Relaxed structures: Cu(001) on N-ended Ta2N(11−21) (ε-Fe2N structure)

The metal film is strained to fit the substrate, and the learned potential PET-MAD placed it. DFT then relaxed the substrate's upper half and the film's two nearest planes, with the rest of the film rigid.

The substrate's slab alone (24 N and 48 Ta atoms), relaxed in r2SCAN+rVV10:
72
Lattice="7.2167 0 0 2.8489 14.1494 0 0 0 26.0952" pbc="T T F"
N 1.862 1.575 5.519
N 7.181 3.943 5.5
N 3.287 8.649 5.519
N 8.605 11.017 5.5
Ta 6.937 1.785 5.663
Ta 5.106 4.09 5.675
Ta 3.019 6.564 5.657
Ta 8.361 8.86 5.663
Ta 6.53 11.165 5.675
Ta 4.444 13.639 5.657
Ta 3.993 1.327 5.938
Ta 2.045 3.654 5.948
Ta 7.42 6.055 5.875
Ta 5.418 8.402 5.938
Ta 3.469 10.729 5.948
Ta 8.844 13.13 5.875
N 3.555 4.91 6.831
N 4.979 11.984 6.831
Ta 1.729 1.429 7.822
Ta 5.095 6.152 7.803
Ta 3.154 8.504 7.822
Ta 6.52 13.227 7.803
Ta 7.042 3.779 7.851
Ta 8.466 10.854 7.851
N 7.208 5.921 7.96
N 8.632 12.995 7.96
Ta 5.968 0.986 8.215
Ta 4.059 3.332 8.212
Ta 2.098 5.686 8.199
Ta 7.393 8.061 8.215
Ta 5.484 10.407 8.212
Ta 3.522 12.761 8.199
N 7.47 2.177 9.187
N 3.608 6.893 9.187
N 8.894 9.252 9.187
N 5.033 13.968 9.187
Ta 3.658 1.079 10.135
Ta 7.064 5.78 10.135
Ta 5.082 8.154 10.135
Ta 8.488 12.854 10.135
Ta 1.72 3.397 10.176
Ta 3.144 10.472 10.176
N 3.84 3.192 10.396
N 5.264 10.266 10.396
Ta 0.678 0.546 10.533
Ta 4.054 5.289 10.522
Ta 2.103 7.62 10.533
Ta 5.478 12.364 10.522
Ta 5.979 2.891 10.59
Ta 7.403 9.966 10.59
N 5.6 6.584 11.441
N 7.024 13.659 11.441
Ta 5.637 0.681 12.46
Ta 3.674 2.985 12.519
Ta 7.061 7.755 12.46
Ta 5.098 10.06 12.519
Ta 1.761 5.394 12.585
Ta 3.185 12.469 12.585
Ta 0.781 2.565 12.672
Ta 6.019 4.878 12.656
Ta 2.206 9.64 12.672
Ta 7.444 11.953 12.656
Ta 2.652 0.197 12.768
N 0.534 0.436 12.829
Ta 4.076 7.272 12.768
N 1.958 7.511 12.829
N 3.858 5.105 12.854
N 5.283 12.18 12.854
N 4.121 1.351 13.6
N 7.648 4.281 13.601
N 5.545 8.425 13.6
N 9.072 11.356 13.601

The strained film alone (64 Cu atoms), relaxed in r2SCAN+rVV10:
64
Lattice="7.2167 0 0 2.8489 14.1494 0 0 0 26.0952" pbc="T T F"
Cu 1.917 0.533 15.844
Cu 5.526 0.533 15.844
Cu 3.626 2.301 15.844
Cu 7.235 2.301 15.844
Cu 1.727 4.07 15.844
Cu 5.336 4.07 15.844
Cu 3.437 5.839 15.844
Cu 7.045 5.839 15.844
Cu 1.537 7.607 15.844
Cu 5.146 7.607 15.844
Cu 3.247 9.376 15.844
Cu 6.855 9.376 15.844
Cu 4.956 11.145 15.844
Cu 8.564 11.145 15.844
Cu 3.057 12.913 15.844
Cu 6.665 12.913 15.844
Cu 0.113 0.533 17.575
Cu 3.721 0.533 17.575
Cu 1.822 2.302 17.575
Cu 5.431 2.302 17.575
Cu 3.532 4.071 17.575
Cu 7.14 4.071 17.575
Cu 1.632 5.84 17.575
Cu 5.241 5.84 17.575
Cu 3.342 7.608 17.575
Cu 6.95 7.608 17.575
Cu 5.051 9.377 17.575
Cu 8.659 9.377 17.575
Cu 3.152 11.146 17.575
Cu 6.76 11.146 17.575
Cu 4.861 12.914 17.575
Cu 8.469 12.914 17.575
Cu 1.917 0.534 19.385
Cu 5.526 0.534 19.385
Cu 3.626 2.303 19.385
Cu 7.235 2.303 19.385
Cu 1.727 4.072 19.385
Cu 5.336 4.072 19.385
Cu 3.437 5.84 19.385
Cu 7.045 5.84 19.385
Cu 1.538 7.609 19.385
Cu 5.146 7.609 19.385
Cu 3.247 9.378 19.385
Cu 6.855 9.378 19.385
Cu 4.956 11.146 19.385
Cu 8.564 11.146 19.385
Cu 3.057 12.915 19.385
Cu 6.665 12.915 19.385
Cu 0.113 0.534 21.165
Cu 3.721 0.534 21.165
Cu 1.822 2.303 21.165
Cu 5.431 2.303 21.165
Cu 3.532 4.072 21.165
Cu 7.14 4.072 21.165
Cu 1.632 5.84 21.165
Cu 5.241 5.84 21.165
Cu 3.342 7.609 21.165
Cu 6.95 7.609 21.165
Cu 5.051 9.378 21.165
Cu 8.659 9.378 21.165
Cu 3.152 11.146 21.165
Cu 6.76 11.146 21.165
Cu 4.861 12.915 21.165
Cu 8.469 12.915 21.165
